Relaxed surfaces of La3Y2Hf5N10 (C2/m)

Miller indices refer to the conventional cell with roughly a = 23.9 Å, b = 3.3 Å, c = 6.9 Å, beta = 95.3°. A slab's termination, or an adsorbate's site, needn't be the most stable one. Unless it was free, the lattice is the bulk crystal's, which may come from another functional.

A (11-2) slab (25 Hf, 15 La, 50 N and 10 Y atoms), relaxed in PBEsol:
100
Lattice="9.5229 0 0 -1.973 11.892 0 0 0 25.5474" pbc="T T F"
La 7.543 9.599 7.826
La 7.222 0.125 7.907
La 4.979 2.501 7.935
N 4.953 9.354 7.886
N 2.652 11.74 7.878
N 2.415 2.364 7.97
N 0.241 0.285 8.085
N 7.537 2.71 8.134
N 0.219 4.818 8.138
N 7.401 7.098 8.096
Y 0.389 7.2 8.11
N 0.506 9.631 8.079
Hf 2.753 9.56 8.14
Hf 2.468 0.101 8.151
Hf 0.227 2.527 8.222
Y 2.685 4.872 8.159
N 5.185 5.003 8.19
N 2.802 7.234 8.164
Hf 7.479 4.903 8.3
Hf 5.088 7.195 8.25
N 2.658 9.487 10.194
N 0.39 11.845 10.199
N 0.132 2.435 10.265
N 5.075 7.168 10.326
Hf 0.13 0.114 10.363
La 4.941 0.188 10.406
Hf 7.401 2.53 10.428
N 7.436 4.878 10.366
N 0.476 7.329 10.423
Hf 2.756 7.259 10.441
Hf 0.421 9.619 10.362
La 5.226 9.724 10.388
N 7.743 9.734 10.386
N 7.47 0.35 10.468
La 2.695 2.522 10.483
N 5.219 2.728 10.523
Y 0.391 4.925 10.511
Hf 5.107 4.91 10.473
N 2.833 5.048 10.489
Y 7.568 7.325 10.459
N 0.359 9.555 12.539
N 0.079 0.025 12.568
N 7.37 2.531 12.625
N 5.136 4.96 12.703
N 2.777 7.242 12.654
Hf 7.674 9.722 12.739
La 2.92 9.791 12.739
La 2.638 0.236 12.774
Hf 7.399 0.236 12.774
La 0.382 2.574 12.809
Hf 5.151 2.642 12.808
Hf 2.831 5.012 12.793
Y 7.581 4.984 12.79
Hf 0.471 7.352 12.754
Y 5.245 7.38 12.757
N 7.689 7.404 12.845
N 0.525 5.122 12.893
N 5.455 9.834 12.922
N 5.196 0.447 12.979
N 2.943 2.809 13.009
Y 2.911 7.439 15.037
N 7.606 9.636 15.025
N 7.328 0.122 15.079
La 0.334 0.284 15.141
N 2.826 5.035 15.125
Y 5.257 5.039 15.089
Hf 0.547 5.105 15.106
N 0.469 7.317 15.058
Hf 7.719 7.455 15.075
La 0.607 9.843 15.065
Hf 5.424 9.835 15.119
Hf 5.145 0.359 15.184
N 5.082 2.63 15.161
La 7.599 2.64 15.159
Hf 2.881 2.745 15.186
N 7.75 5.196 15.222
N 5.389 7.486 15.181
N 2.912 0.52 15.349
N 3.17 9.929 15.283
N 0.644 2.877 15.354
Hf 5.346 7.461 17.247
Hf 7.737 5.169 17.297
Hf 3.075 9.837 17.326
Hf 2.807 0.371 17.397
Hf 0.549 2.804 17.408
N 0.5 5.131 17.383
Y 2.913 5.165 17.437
N 7.64 7.361 17.357
Y 0.617 7.492 17.388
N 3.083 7.547 17.41
N 5.289 9.655 17.414
N 5.034 0.187 17.462
N 2.796 2.733 17.469
N 5.424 5.266 17.452
La 7.576 0.347 17.641
La 7.846 9.863 17.612
N 0.887 10.001 17.578
N 0.651 0.624 17.67
La 5.282 2.765 17.722
N 7.872 3.01 17.662

A (100) slab (5 Hf, 3 La, 10 N and 2 Y atoms), relaxed in PBEsol with the first 4 atoms held:
20
Lattice="3.3058 0 0 0 6.8537 0 0 0 25.4081" pbc="T T F"
N 0 0.722 12.756
Y 1.653 2.534 12.783
Hf 1.653 5.975 12.805
N 0 4.377 12.905
N 0 3.771 7.937
La 1.653 5.772 7.933
N 0 0.824 8.179
Hf 1.653 2.33 8.239
N 1.653 2.245 10.335
La 0 4.214 10.436
Hf 0 0.712 10.464
N 1.653 6.121 10.53
Y 0 0.816 15.096
Hf 0 4.349 15.097
N 1.653 5.889 15.092
N 1.653 2.695 15.161
Hf 1.653 2.625 17.231
N 0 4.121 17.353
N 0 1.156 17.461
La 1.653 6.047 17.611

A (112) slab (25 Hf, 15 La, 50 N and 10 Y atoms), relaxed in PBEsol with the first 35 atoms held:
100
Lattice="9.5229 0 0 0.3221 12.0502 0 0 0 27.2115" pbc="T T F"
N 2.77 5.707 11.641
Hf 0.472 5.792 11.737
Y 5.243 5.813 11.75
N 7.695 5.828 11.822
N 0.371 7.981 12.004
Hf 7.679 8.117 12.189
La 2.918 8.173 12.198
N 5.452 8.193 12.352
N 7.636 10.312 12.513
La 0.665 10.482 12.709
Hf 5.426 10.482 12.709
N 3.216 10.652 12.905
N 5.078 0.721 13.066
La 7.612 0.74 13.219
Hf 2.851 0.797 13.229
N 0.636 0.932 13.414
N 2.835 3.086 13.596
Hf 0.535 3.121 13.681
Y 5.287 3.101 13.668
N 7.76 3.206 13.776
N 0.474 5.315 13.988
Y 2.948 5.421 14.097
Hf 7.7 5.4 14.084
N 5.4 5.436 14.169
N 7.599 7.589 14.35
Hf 5.384 7.725 14.536
La 0.623 7.781 14.545
N 3.157 7.8 14.698
N 5.341 9.92 14.86
Hf 3.131 10.09 15.056
La 7.892 10.09 15.056
N 0.921 10.259 15.251
N 2.783 0.329 15.413
La 5.317 0.348 15.566
Hf 0.555 0.405 15.575
La 5.489 11.513 7.912
N 2.497 11.553 7.888
Hf 0.435 11.631 8.128
N 7.767 11.631 8.161
La 2.706 1.72 8.28
N 0.093 1.603 8.448
N 5.244 1.738 8.621
Hf 7.427 1.696 8.778
Y 0.367 3.928 9.104
N 7.422 3.867 9.057
Hf 5.17 3.903 9.242
N 2.873 4.006 9.152
N 5.079 6.038 9.41
N 0.483 6.221 9.539
Y 7.579 6.18 9.511
Hf 2.805 6.127 9.605
N 2.635 8.259 9.704
La 5.229 8.489 9.784
Hf 0.474 8.372 9.972
N 7.763 8.56 9.968
N 0.39 10.691 10
La 2.929 10.797 10.173
Hf 7.729 10.777 10.296
N 5.516 11.031 10.36
N 7.349 1.127 10.736
Hf 5.09 1.137 10.889
N 2.92 1.304 10.947
La 0.407 1.154 10.95
N 5.125 3.447 11.264
Hf 2.808 3.464 11.364
Y 7.611 3.494 11.426
N 0.539 3.601 11.41
N 7.869 0.526 15.756
N 0.529 2.666 15.948
Y 2.967 2.661 15.905
Hf 7.769 2.744 15.949
N 5.463 2.823 16.079
Y 0.607 5.013 16.309
N 7.689 4.94 16.352
Hf 5.436 5.064 16.365
N 3.1 5.038 16.451
N 5.287 7.218 16.872
Hf 3.083 7.431 16.933
La 7.867 7.489 17.045
N 0.865 7.427 17.18
N 3.026 9.567 17.256
Hf 0.818 9.846 17.28
La 5.628 9.769 17.448
N 8.21 9.984 17.567
Hf 7.767 0.071 17.77
N 0.831 11.983 17.789
La 3.34 11.988 18.012
N 5.593 0.21 18.095
Hf 5.438 2.349 18.112
Y 0.637 2.284 18.228
N 7.748 2.279 18.193
N 3.16 2.402 18.289
Hf 3.093 4.541 18.448
N 5.35 4.536 18.618
N 0.83 4.585 18.641
Y 7.813 4.536 18.675
Hf 0.798 6.576 19.066
N 3.009 6.601 19.075
N 8.243 6.63 19.306
La 5.365 6.771 19.338
